Relaxed structures from a DFT study of these cases:
- tetrakis(ethylmethylamido)hafnium adsorbed on a full inhibitor layer of acetylacetone (enol) (bound by Hacac + NH2* → C5H7O2* + NH3; 3.4 per nm²) on amorphous Si3N4 with 4.3 NH2 and 4.3 NH per nm²
- the reaction [C5H7O2]* + Hf(NEtMe)4 → NEtMe* + [C5H7O2]Hf(NEtMe)3 (Hf(NEtMe)4 = tetrakis(ethylmethylamido)hafnium) at a full inhibitor layer of acetylacetone (enol) (bound by Hacac + NH2* → C5H7O2* + NH3; 3.4 per nm²) on amorphous Si3N4 with 4.3 NH2 and 4.3 NH per nm²
- the reaction N-H* + Hf(NEtMe)4 → N-Hf(NEtMe)3* + HNEtMe (Hf(NEtMe)4 = tetrakis(ethylmethylamido)hafnium) at a full inhibitor layer of acetylacetone (enol) (bound by Hacac + NH2* → C5H7O2* + NH3; 3.4 per nm²) on amorphous Si3N4 with 4.3 NH2 and 4.3 NH per nm²
- tetrakis(ethylmethylamido)hafnium adsorbed on a full inhibitor layer of acetylacetone (enol) (bound by Hacac + NH2* → C5H7O2* + NH3; 3.4 per nm²), less one molecule per cell, on amorphous Si3N4 with 4.3 NH2 and 4.3 NH per nm²
- the reaction N-H* + Hf(NEtMe)4 → N-Hf(NEtMe)3* + HNEtMe (Hf(NEtMe)4 = tetrakis(ethylmethylamido)hafnium) at a full inhibitor layer of acetylacetone (enol) (bound by Hacac + NH2* → C5H7O2* + NH3; 3.4 per nm²), less one molecule per cell, on amorphous Si3N4 with 4.3 NH2 and 4.3 NH per nm²
- the reaction [C5H7O2]* + Hf(NEtMe)4 → NEtMe* + [C5H7O2]Hf(NEtMe)3 (Hf(NEtMe)4 = tetrakis(ethylmethylamido)hafnium) at a full inhibitor layer of acetylacetone (enol) (bound by Hacac + NH2* → C5H7O2* + NH3; 3.4 per nm²), less one molecule per cell, on amorphous Si3N4 with 4.3 NH2 and 4.3 NH per nm²

They can include metastable forms and reference structures, such as a clean host or a free molecule. Learned potentials proposed many of the starting structures, and made any amorphous part.

A slab (C27H75HfN47O6Si31), relaxed in r2SCAN+rVV10 with the first 39 atoms held:
187
Lattice="10.7284 0 0 0.5929 10.8538 0 0 0 32.5" pbc="T T F"
H 2.188 4.547 6
H 5.754 2.33 6.18
H 10.494 4.261 6.169
H 3.997 7.335 6.398
H 6.981 8.052 6.418
H 3.483 2.948 6.589
H 6.258 10.457 6.727
H 5.228 4.859 6.786
Si 1.007 4.577 6.898
H 1.956 8.568 7.009
H 10.335 1.802 7.179
N 3.734 6.919 7.282
Si 5.192 1.868 7.478
N 3.711 2.662 7.536
N 8.811 6.255 7.483
H 2.967 10.382 7.474
N 5.474 0.144 7.553
H 8.732 0.884 7.606
H 11.187 8.916 7.608
N 0.959 6.191 7.706
Si 7.428 7.49 7.714
N 8.138 0.096 7.828
Si 4.791 5.75 7.882
Si 2.231 7.385 7.867
N 10.335 8.554 8.019
N 1.193 3.546 8.275
Si 10.277 6.88 8.401
N 3.258 10.443 8.433
Si 10.619 2.415 8.501
N 6.178 6.616 8.522
Si 6.697 0.455 8.707
N 6.376 2.136 8.839
Si 2.889 3.427 8.774
Si 9.291 9.658 8.783
Si 8.696 4.95 8.914
N 7.897 8.588 8.904
N 9.094 3.269 8.985
N 3.942 4.813 9.137
N 2.371 7.853 9.543
N 0.549 1.138 9.545
Si 2.267 0.796 9.614
Si 3.49 9.26 9.631
Si 7.498 3.025 9.846
N 9.782 5.976 9.791
N 7.274 4.739 9.893
N 3.066 2.272 10.011
N 4.985 8.625 10.003
Si 6.642 8.923 10.037
Si 6.426 6.197 10.217
N 7.104 10.534 10.335
N 9.649 10.546 10.296
Si 3.937 5.087 10.83
N 3.433 10.561 10.804
Si 10.532 0.271 10.875
Si 1.972 7.072 11.104
N 7.034 7.591 11.102
N 5.016 6.283 11.25
N 2.317 5.343 11.316
N 7.791 2.455 11.462
Si 10.02 5.766 11.45
Si 8.434 10.361 11.496
Si 3.662 2.448 11.633
N 4.644 3.787 11.611
Si 4.723 7.948 11.625
N 0.98 9.688 11.586
N 0.388 7.055 11.742
N 10.506 4.125 11.798
N 3.048 7.995 12.137
N 4.74 1.266 12.238
N 10.496 1.365 12.238
Si 9.429 2.773 12.295
Si 1.419 4.238 12.336
N 8.985 8.876 12.305
Si 4.385 10.707 12.258
Si 10.653 8.583 12.4
H 5.129 3.981 12.486
N 8.704 6.034 12.533
Si 7.955 7.542 12.515
Si 6.462 1.755 12.559
N 2.214 2.714 12.61
N 5.265 9.281 12.595
Si 2.148 9.366 12.826
N 7.388 0.369 12.895
Si 1.265 1.372 13.191
N 2.939 10.838 13.304
H 8.892 5.62 13.442
H 5.792 9.286 13.463
H 7.764 10.635 13.695
N 6.208 2.856 13.846
H 3.675 6.116 13.79
N 9.072 3.137 13.937
O 1.2 4.905 13.864
N 0.873 8.799 13.851
O 7.177 7.838 13.954
H 6.296 5.356 14.11
H 7.074 3.242 14.215
H 9.659 3.844 14.374
H 3.775 4.459 14.384
H 9.035 2.332 14.548
H 0.998 8.071 14.543
H 5.612 2.505 14.586
C 3.412 5.461 14.627
O 0.662 1.587 14.722
C 1.938 5.472 14.805
C 6.599 7.256 15.004
C 6.649 5.779 15.053
H 10.397 10.648 15.076
H 7.685 5.46 15.195
O 6.319 10.221 15.163
O 9.797 5.712 15.349
H 8.334 0.702 15.523
H 3.247 1.385 15.465
H 3.911 5.828 15.52
H 2.695 3.043 15.712
C 9.139 0.058 15.893
H 6.059 5.383 15.876
C 1.346 6.081 15.872
C 1.187 1.57 15.951
C 6.019 8.007 15.982
C 5.919 9.452 16.046
C 2.6 2.019 16.081
C 10.649 6.262 16.052
H 9.228 10.018 16.271
H 7.569 3.158 16.503
H 2.005 6.537 16.601
H 5.604 7.453 16.814
C 0.424 1.239 17.026
H 9.174 7.458 17.039
C 9.805 0.732 17.053
H 2.933 1.981 17.115
C 10.228 7.205 17.148
H 10.836 8.113 17.147
H 4.147 9.953 17.107
C 5.23 10.009 17.265
H 4.911 0.2 17.402
H 7.118 1.705 17.409
C 7.098 2.796 17.437
H 6.037 3.095 17.391
H 8.105 5.195 17.739
H 0.834 1.43 18.011
H 5.616 5.101 18.05
O 9.15 0.795 18.113
H 10.37 6.725 18.121
H 5.459 9.44 18.166
H 10.832 4.17 18.312
N 7.778 3.304 18.608
C 7.694 4.755 18.667
C 6.284 5.31 18.889
H 7.518 10.852 18.941
H 6.321 6.395 19.024
H 7.761 8.409 19.03
H 1.365 5.169 19.059
H 2.022 2.8 19.24
H 9.351 9.177 19.196
C 0.598 4.418 19.258
H 8.328 5.106 19.486
C 8.381 9.037 19.678
H 5.836 4.874 19.784
C 1.206 3.179 19.89
H 10.58 4.857 19.926
C 7.727 10.399 19.915
Hf 8.88 2.143 19.959
H 1.595 0.525 20.064
N 0.226 2.151 20.122
H 6.748 10.249 20.405
H 8.536 8.493 20.612
N 7.934 0.466 20.696
C 0.828 0.977 20.72
H 1.708 3.46 20.833
H 0.075 0.207 20.913
H 6.6 3.274 21.316
H 7.308 5.731 21.523
N 8.656 3.339 21.627
H 1.326 1.206 21.676
C 7.995 0.097 22.098
C 7.303 3.629 22.08
H 10.625 3.343 22.324
H 9.133 10.011 22.27
C 7.028 5.104 22.373
H 7.581 10.823 22.526
C 9.647 3.733 22.604
H 5.967 5.263 22.58
H 8.504 0.876 22.669
H 9.741 4.824 22.708
H 7.079 3.048 22.993
H 7.587 5.449 23.243
H 9.402 3.343 23.607

A slab (C15H43N43O6Si31), relaxed in r2SCAN+rVV10 with the first 39 atoms held:
138
Lattice="10.7284 0 0 0.5929 10.8538 0 0 0 27.5" pbc="T T F"
H 2.188 4.547 6
H 5.754 2.33 6.18
H 10.494 4.261 6.169
H 3.997 7.335 6.398
H 6.981 8.052 6.417
H 3.483 2.948 6.589
H 6.258 10.457 6.727
H 5.228 4.859 6.786
Si 1.007 4.577 6.898
H 1.956 8.568 7.009
H 10.335 1.802 7.178
N 3.734 6.919 7.282
Si 5.192 1.868 7.478
N 3.711 2.662 7.536
N 8.811 6.255 7.483
H 2.967 10.382 7.474
N 5.474 0.144 7.553
H 8.732 0.884 7.605
H 11.187 8.916 7.608
N 0.959 6.191 7.706
Si 7.428 7.49 7.714
N 8.138 0.096 7.828
Si 4.791 5.75 7.882
Si 2.231 7.385 7.867
N 10.335 8.554 8.019
N 1.193 3.546 8.275
Si 10.277 6.88 8.401
N 3.258 10.443 8.433
Si 10.619 2.415 8.501
N 6.178 6.616 8.522
Si 6.697 0.455 8.707
N 6.376 2.136 8.839
Si 2.889 3.427 8.774
Si 9.291 9.658 8.783
Si 8.696 4.95 8.914
N 7.897 8.588 8.904
N 9.094 3.269 8.985
N 3.942 4.813 9.137
N 2.371 7.853 9.543
N 0.548 1.138 9.549
Si 2.267 0.796 9.614
Si 3.491 9.26 9.63
Si 7.498 3.025 9.843
N 9.781 5.976 9.792
N 7.274 4.739 9.893
N 3.068 2.27 10.008
N 4.986 8.625 10.005
Si 6.643 8.921 10.039
Si 6.425 6.196 10.217
N 7.106 10.533 10.337
N 9.651 10.541 10.3
Si 3.935 5.09 10.829
N 3.433 10.561 10.803
Si 10.535 0.267 10.881
Si 1.969 7.076 11.104
N 7.041 7.586 11.1
N 2.314 5.345 11.313
N 5.016 6.286 11.251
N 7.791 2.453 11.457
Si 10.018 5.765 11.45
Si 8.435 10.359 11.499
Si 3.661 2.45 11.629
N 4.644 3.789 11.607
Si 4.719 7.949 11.626
N 0.979 9.684 11.595
N 0.385 7.056 11.742
N 10.501 4.122 11.797
N 3.046 7.997 12.139
N 4.739 1.267 12.238
N 10.497 1.362 12.246
Si 9.427 2.768 12.292
Si 1.416 4.24 12.332
N 8.982 8.875 12.315
Si 4.382 10.707 12.257
Si 10.651 8.58 12.409
H 5.128 3.983 12.482
N 8.709 6.031 12.544
Si 7.955 7.538 12.514
Si 6.462 1.755 12.553
N 2.214 2.719 12.601
N 5.266 9.282 12.593
Si 2.145 9.366 12.839
N 7.394 0.374 12.896
Si 1.267 1.38 13.198
N 2.939 10.84 13.304
H 8.931 5.643 13.458
H 5.789 9.291 13.463
H 7.785 10.649 13.706
N 6.211 2.861 13.838
H 3.597 6.163 13.766
N 9.065 3.098 13.939
O 1.182 4.915 13.854
N 0.869 8.799 13.86
O 7.166 7.822 13.952
H 6.286 5.338 14.111
H 7.088 3.226 14.206
H 9.646 3.802 14.385
H 3.778 4.523 14.395
H 9.046 2.273 14.525
H 5.612 2.506 14.573
C 3.376 5.516 14.621
H 0.967 8.105 14.59
O 0.741 1.621 14.755
C 1.906 5.456 14.818
H 9.612 0.035 14.889
C 6.589 7.242 14.999
C 6.631 5.765 15.054
H 3.419 1.69 15.239
H 7.665 5.441 15.205
O 6.331 10.207 15.157
O 9.764 5.602 15.377
H 3.87 5.922 15.499
C 1.424 1.344 15.888
H 2.596 3.113 15.895
H 6.025 5.378 15.87
C 1.307 5.938 15.946
C 9.892 10.848 15.931
C 2.737 2.037 16.023
C 6.015 7.998 15.978
C 5.949 9.441 16.049
H 9.126 10.083 16.058
H 8.874 0.969 16.197
C 10.611 5.956 16.206
H 1.957 6.342 16.712
C 0.942 0.513 16.835
H 5.596 7.45 16.812
C 11.048 10.551 16.847
H 3.187 1.845 16.994
H 4.241 10.029 17.162
C 5.328 10.012 17.299
H 5.08 0.179 17.444
C 10.182 6.469 17.55
H 10.343 7.552 17.593
H 1.57 0.353 17.703
H 9.127 6.256 17.708
O 10.97 9.64 17.666
H 5.539 9.409 18.182
H 10.781 6.029 18.35

A slab (C15H43N43O6Si31), relaxed in r2SCAN+rVV10 with the first 39 atoms held:
138
Lattice="10.7284 0 0 0.5929 10.8538 0 0 0 27.5" pbc="T T F"
H 2.188 4.547 6
H 5.754 2.33 6.18
H 10.494 4.261 6.169
H 3.997 7.335 6.398
H 6.981 8.052 6.417
H 3.483 2.948 6.589
H 6.258 10.457 6.727
H 5.228 4.859 6.786
Si 1.007 4.577 6.898
H 1.956 8.568 7.009
H 10.335 1.802 7.178
N 3.734 6.919 7.282
Si 5.192 1.868 7.478
N 3.711 2.662 7.536
N 8.811 6.255 7.483
H 2.967 10.382 7.474
N 5.474 0.144 7.553
H 8.732 0.884 7.605
H 11.187 8.916 7.608
N 0.959 6.191 7.706
Si 7.428 7.49 7.714
N 8.138 0.096 7.828
Si 4.791 5.75 7.882
Si 2.231 7.385 7.867
N 10.335 8.554 8.019
N 1.193 3.546 8.275
Si 10.277 6.88 8.401
N 3.258 10.443 8.433
Si 10.619 2.415 8.501
N 6.178 6.616 8.522
Si 6.697 0.455 8.707
N 6.376 2.136 8.839
Si 2.889 3.427 8.774
Si 9.291 9.658 8.783
Si 8.696 4.95 8.914
N 7.897 8.588 8.904
N 9.094 3.269 8.985
N 3.942 4.813 9.137
N 2.371 7.853 9.543
N 0.548 1.138 9.549
Si 2.267 0.796 9.614
Si 3.491 9.26 9.631
Si 7.498 3.025 9.843
N 9.781 5.977 9.792
N 7.275 4.739 9.894
N 3.068 2.27 10.008
N 4.986 8.625 10.005
Si 6.643 8.922 10.039
Si 6.425 6.196 10.217
N 7.106 10.533 10.337
N 9.651 10.54 10.3
Si 3.935 5.089 10.829
N 3.433 10.561 10.803
Si 10.535 0.266 10.881
Si 1.97 7.076 11.104
N 7.04 7.587 11.1
N 2.314 5.345 11.313
N 5.016 6.285 11.251
N 7.791 2.453 11.457
Si 10.019 5.765 11.45
Si 8.436 10.359 11.499
Si 3.661 2.449 11.63
N 4.644 3.789 11.607
Si 4.719 7.949 11.626
N 0.979 9.684 11.596
N 0.386 7.056 11.742
N 10.501 4.122 11.795
N 3.047 7.998 12.139
N 4.739 1.267 12.239
N 10.497 1.362 12.246
Si 9.427 2.768 12.292
Si 1.417 4.239 12.331
N 8.982 8.875 12.315
Si 4.382 10.707 12.257
Si 10.651 8.58 12.41
H 5.129 3.983 12.482
N 8.709 6.031 12.544
Si 7.955 7.537 12.514
Si 6.463 1.754 12.553
N 2.214 2.718 12.601
N 5.265 9.282 12.594
Si 2.145 9.365 12.839
N 7.393 0.373 12.896
Si 1.267 1.38 13.198
N 2.939 10.841 13.305
H 8.93 5.642 13.458
H 5.794 9.289 13.46
H 7.785 10.649 13.706
N 6.213 2.862 13.837
H 3.597 6.169 13.764
N 9.066 3.1 13.939
O 1.182 4.912 13.854
N 0.87 8.799 13.86
O 7.166 7.822 13.952
H 6.287 5.334 14.121
H 7.091 3.226 14.203
H 9.648 3.806 14.383
H 3.78 4.522 14.375
H 9.051 2.277 14.527
H 5.616 2.509 14.574
C 3.38 5.512 14.612
H 0.965 8.107 14.592
O 0.738 1.622 14.754
C 1.911 5.45 14.817
H 9.599 0.034 14.875
C 6.59 7.243 15
C 6.638 5.766 15.06
H 3.408 1.725 15.244
H 7.675 5.447 15.204
O 6.343 10.209 15.159
O 9.77 5.597 15.395
H 3.878 5.909 15.493
C 1.418 1.344 15.888
H 2.568 3.126 15.924
H 6.04 5.379 15.882
C 9.889 10.841 15.921
C 2.722 2.05 16.034
C 1.318 5.924 15.95
C 6.01 8 15.974
C 5.943 9.443 16.043
H 9.12 10.082 16.049
H 8.885 0.964 16.198
C 10.624 5.932 16.223
H 1.972 6.322 16.715
C 0.94 0.499 16.825
H 5.585 7.453 16.806
C 11.055 10.524 16.818
H 3.176 1.849 17.002
H 4.21 10.053 17.1
C 5.291 10.014 17.276
H 5.054 0.175 17.442
C 10.209 6.409 17.585
H 10.364 7.492 17.649
O 10.991 9.586 17.607
H 1.565 0.337 17.695
H 9.157 6.187 17.752
H 5.463 9.402 18.161
H 10.821 5.954 18.366

A slab (C27H75HfN47O6Si31), relaxed in r2SCAN+rVV10 with the first 39 atoms held:
187
Lattice="10.7284 0 0 0.5929 10.8538 0 0 0 32.5" pbc="T T F"
H 2.188 4.547 6
H 5.754 2.33 6.18
H 10.494 4.261 6.169
H 3.997 7.335 6.398
H 6.981 8.052 6.418
H 3.483 2.948 6.589
H 6.258 10.457 6.727
H 5.228 4.859 6.786
Si 1.007 4.577 6.898
H 1.956 8.568 7.009
H 10.335 1.802 7.179
N 3.734 6.919 7.282
Si 5.192 1.868 7.478
N 3.711 2.662 7.536
N 8.811 6.255 7.483
H 2.967 10.382 7.474
N 5.474 0.144 7.553
H 8.732 0.884 7.606
H 11.187 8.916 7.608
N 0.959 6.191 7.706
Si 7.428 7.49 7.714
N 8.138 0.096 7.828
Si 4.791 5.75 7.882
Si 2.231 7.385 7.867
N 10.335 8.554 8.019
N 1.193 3.546 8.275
Si 10.277 6.88 8.401
N 3.258 10.443 8.433
Si 10.619 2.415 8.501
N 6.178 6.616 8.522
Si 6.697 0.455 8.707
N 6.376 2.136 8.839
Si 2.889 3.427 8.774
Si 9.291 9.658 8.783
Si 8.696 4.95 8.914
N 7.897 8.588 8.904
N 9.094 3.269 8.985
N 3.942 4.813 9.137
N 2.371 7.853 9.543
Si 2.268 0.804 9.623
N 0.546 1.163 9.584
Si 3.479 9.268 9.638
N 9.803 5.952 9.776
Si 7.493 3.018 9.897
N 7.273 4.736 9.898
N 3.082 2.279 10.018
N 4.98 8.643 10.006
Si 6.636 8.919 10.024
Si 6.421 6.192 10.21
N 7.087 10.528 10.33
N 9.639 10.571 10.312
Si 3.933 5.082 10.811
N 3.443 10.574 10.807
Si 10.519 0.312 10.922
Si 1.966 7.066 11.08
N 7.01 7.591 11.091
N 5.003 6.287 11.224
N 2.309 5.334 11.271
Si 10.04 5.746 11.434
Si 8.408 10.37 11.479
Si 3.671 2.439 11.648
N 7.772 2.493 11.562
N 4.654 3.79 11.623
Si 4.714 7.955 11.608
N 0.961 9.707 11.58
N 11.105 7.064 11.692
N 10.539 4.116 11.82
N 3.034 7.998 12.108
N 4.739 1.271 12.286
N 10.486 1.378 12.339
Si 1.445 4.237 12.33
N 8.943 8.858 12.32
Si 4.388 10.697 12.272
Si 9.413 2.807 12.367
Si 10.628 8.58 12.358
H 5.115 4.092 12.471
N 8.718 6.019 12.481
Si 7.925 7.498 12.495
N 2.216 2.702 12.612
N 5.272 9.258 12.635
Si 6.438 1.766 12.794
Si 2.131 9.351 12.812
N 7.379 0.343 12.908
H 3.713 5.996 13.092
H 8.583 5.277 13.169
Si 1.285 1.36 13.263
N 2.942 10.804 13.307
H 7.643 10.472 13.531
H 5.226 9.028 13.634
O 1.357 4.996 13.844
N 0.842 8.749 13.802
N 9.01 3.341 13.931
O 7.007 7.532 13.925
C 3.642 5.71 14.125
H 4.05 4.701 14.231
N 6.28 2.498 14.348
H 8.097 3.152 14.344
H 5.388 2.992 14.38
H 0.978 8.01 14.48
H 9.726 3.588 14.606
C 2.236 5.662 14.578
H 4.235 6.397 14.715
H 3.247 2.718 14.824
H 9.512 7.159 14.774
H 7.883 0.669 14.877
O 0.888 1.494 14.885
H 6.893 9.717 14.931
H 8.756 5.649 15.236
C 7.398 7.295 15.182
H 5.532 0.382 15.36
C 8.747 6.726 15.42
O 4.646 8.53 15.401
H 9.244 9.382 15.506
H 1.201 9.968 15.564
H 2.104 3.741 15.685
C 6.898 10.52 15.669
N 7.607 0.327 15.799
C 2.685 2.827 15.755
H 5.741 4.686 15.799
C 1.898 6.191 15.793
C 1.763 1.685 15.916
H 10.197 10.74 16.046
O 10.713 4.904 16.22
H 2.632 9.222 16.17
C 9.252 10.229 16.204
H 2.648 6.813 16.255
C 6.6 7.513 16.267
C 5.266 8.044 16.355
H 4.146 5.008 16.499
H 9.028 6.874 16.458
C 1.634 9.56 16.469
H 9.674 1.819 16.612
H 3.383 2.888 16.584
C 0.789 5.756 16.598
H 6.633 10.082 16.621
C 5.188 4.775 16.742
Hf 6.649 2.202 16.846
H 1.049 8.713 16.821
C 1.77 1.009 17.088
H 7.055 7.234 17.208
H 5.599 5.641 17.267
C 9.577 2.437 17.505
N 8.288 3.128 17.522
H 10.391 3.162 17.462
C 1.782 10.599 17.519
N 5.332 3.6 17.554
C 9.145 9.755 17.637
H 4.47 0.324 17.675
C 4.61 7.99 17.72
H 3.936 7.131 17.753
H 9.883 8.976 17.821
H 2.38 1.467 17.858
H 9.136 4.985 17.865
H 4.01 8.881 17.894
H 8.158 9.348 17.866
C 0.697 6.301 18.011
H 7.398 4.907 18.135
H 10.473 6.819 18.144
C 8.336 4.371 18.286
H 1.499 6.991 18.269
H 9.355 10.56 18.335
H 9.738 1.796 18.382
N 6.254 1.051 18.495
H 3.129 5.078 18.489
H 5.33 7.862 18.528
C 5.069 0.211 18.589
H 5.981 10.009 18.623
H 0.694 5.464 18.712
O 1.581 10.365 18.707
H 2.76 3.375 18.751
C 4.885 3.861 18.913
C 3.405 4.197 19.071
H 5.464 4.715 19.313
H 5.14 2.999 19.526
H 8.026 1.408 19.564
C 7.04 0.971 19.709
H 3.885 10.626 19.733
C 4.152 0.441 19.79
H 3.765 1.46 19.816
C 8.572 4.195 19.782
H 9.487 3.634 19.982
H 7.769 10.779 20.029
H 3.18 4.412 20.118
H 7.741 3.672 20.257
H 8.675 5.174 20.259
H 6.57 1.501 20.549
H 4.668 0.25 20.731

A slab (C24H66HfN46O6Si31), relaxed in r2SCAN+rVV10 with the first 39 atoms held:
174
Lattice="10.7284 0 0 0.5929 10.8538 0 0 0 32.5" pbc="T T F"
H 2.188 4.547 6
H 5.754 2.33 6.18
H 10.494 4.261 6.169
H 3.997 7.335 6.398
H 6.981 8.052 6.418
H 3.483 2.948 6.589
H 6.258 10.457 6.727
H 5.228 4.859 6.786
Si 1.007 4.577 6.898
H 1.956 8.568 7.009
H 10.335 1.802 7.179
N 3.734 6.919 7.282
Si 5.192 1.868 7.478
N 3.711 2.662 7.536
N 8.811 6.255 7.483
H 2.967 10.382 7.474
N 5.474 0.144 7.553
H 8.732 0.884 7.606
H 11.187 8.916 7.608
N 0.959 6.191 7.706
Si 7.428 7.49 7.714
N 8.138 0.096 7.828
Si 4.791 5.75 7.882
Si 2.231 7.385 7.867
N 10.335 8.554 8.019
N 1.193 3.546 8.275
Si 10.277 6.88 8.401
N 3.258 10.443 8.433
Si 10.619 2.415 8.501
N 6.178 6.616 8.522
Si 6.697 0.455 8.707
N 6.376 2.136 8.839
Si 2.889 3.427 8.774
Si 9.291 9.658 8.783
Si 8.696 4.95 8.914
N 7.897 8.588 8.904
N 9.094 3.269 8.985
N 3.942 4.813 9.137
N 2.371 7.853 9.543
Si 2.268 0.802 9.617
N 0.546 1.153 9.572
Si 3.484 9.266 9.636
N 9.793 5.965 9.781
Si 7.486 3.02 9.885
N 7.276 4.738 9.902
N 3.085 2.274 10.008
N 4.986 8.642 10.005
Si 6.642 8.923 10.031
Si 6.425 6.197 10.21
N 7.102 10.531 10.347
N 9.645 10.542 10.313
Si 3.939 5.088 10.814
N 3.443 10.575 10.802
Si 10.52 0.293 10.908
Si 1.973 7.068 11.087
N 7.027 7.59 11.086
N 5.011 6.289 11.232
N 2.316 5.335 11.283
Si 10.036 5.756 11.441
N 7.753 2.47 11.536
Si 8.425 10.342 11.506
Si 3.686 2.441 11.628
N 4.669 3.79 11.606
Si 4.718 7.958 11.612
N 0.972 9.708 11.609
N 0.388 7.06 11.708
N 10.531 4.113 11.778
N 3.044 7.995 12.113
N 4.756 1.27 12.261
N 10.479 1.385 12.294
Si 9.409 2.807 12.325
Si 1.432 4.226 12.307
N 8.97 8.847 12.336
Si 4.395 10.702 12.259
H 5.155 4.085 12.441
Si 10.656 8.57 12.393
N 8.734 6.037 12.517
Si 7.927 7.509 12.501
N 2.225 2.703 12.584
N 5.277 9.271 12.619
Si 6.464 1.72 12.744
Si 2.155 9.352 12.836
N 7.423 0.333 12.932
Si 1.277 1.365 13.203
H 8.573 5.282 13.186
H 3.653 6.011 13.216
N 2.952 10.826 13.299
H 5.217 9.035 13.616
H 7.926 10.591 13.743
O 1.27 4.922 13.847
N 0.888 8.739 13.834
N 8.996 3.378 13.867
O 6.949 7.56 13.881
H 3.902 4.514 14.117
C 3.562 5.55 14.19
N 6.253 2.475 14.289
H 5.318 2.885 14.286
H 8.081 3.226 14.271
H 9.668 3.792 14.502
H 1.045 7.985 14.491
C 2.147 5.54 14.626
O 0.813 1.543 14.796
H 3.365 2.352 14.857
H 4.193 6.102 14.869
H 9.297 6.904 14.934
H 9.205 8.664 14.967
C 7.334 7.712 15.151
O 4.369 8.331 15.182
C 8.791 7.75 15.401
H 10.796 10.583 15.503
H 2.332 3.538 15.654
C 1.672 1.543 15.838
C 2.764 2.542 15.751
C 1.785 6.09 15.821
H 5.871 4.748 15.899
H 9.35 1.709 16.103
O 10.312 5.273 16.071
C 6.46 7.846 16.189
C 5.031 8.066 16.19
H 2.557 6.646 16.329
H 10.982 9.022 16.303
Hf 6.618 2.395 16.5
C 0.529 5.928 16.51
H 9.007 7.742 16.465
C 10.86 10.089 16.467
H 3.405 2.528 16.628
H 10.305 3.098 16.592
H 4.322 5.121 16.645
H 4.524 0.643 16.823
C 1.572 0.762 16.938
C 9.522 2.41 16.926
C 5.348 4.811 16.87
H 9.936 10.222 17.03
H 5.822 9.94 17.141
H 6.931 7.846 17.164
N 8.31 3.121 17.262
C 1.281 10.533 17.318
H 5.842 5.615 17.431
C 5.15 0.096 17.547
C 4.34 7.98 17.534
N 6.478 0.699 17.576
N 5.402 3.557 17.582
H 3.481 8.65 17.563
H 2.317 0.964 17.695
H 3.978 6.962 17.691
H 9.912 1.839 17.777
C 0.458 6.569 17.881
H 0.979 7.528 17.931
H 9.421 4.594 18.214
H 10.151 6.694 18.19
C 8.49 4.044 18.373
H 7.684 4.783 18.355
H 5.012 8.201 18.362
O 1.499 9.938 18.376
H 8.046 9.854 18.379
C 7.362 0.086 18.542
H 8.357 0.522 18.476
H 3.1 4.755 18.533
H 0.942 5.901 18.603
H 2.873 3.021 18.774
H 4.037 10.464 18.801
C 4.438 0.046 18.896
C 4.945 3.676 18.952
C 3.441 3.891 19.109
H 4.328 1.042 19.325
H 5.472 4.523 19.423
H 5.251 2.782 19.497
H 7.019 0.23 19.574
H 5.585 10.29 19.612
C 8.518 3.361 19.737
H 9.332 2.636 19.808
H 7.581 2.835 19.928
H 3.194 4.072 20.157
H 8.665 4.1 20.529
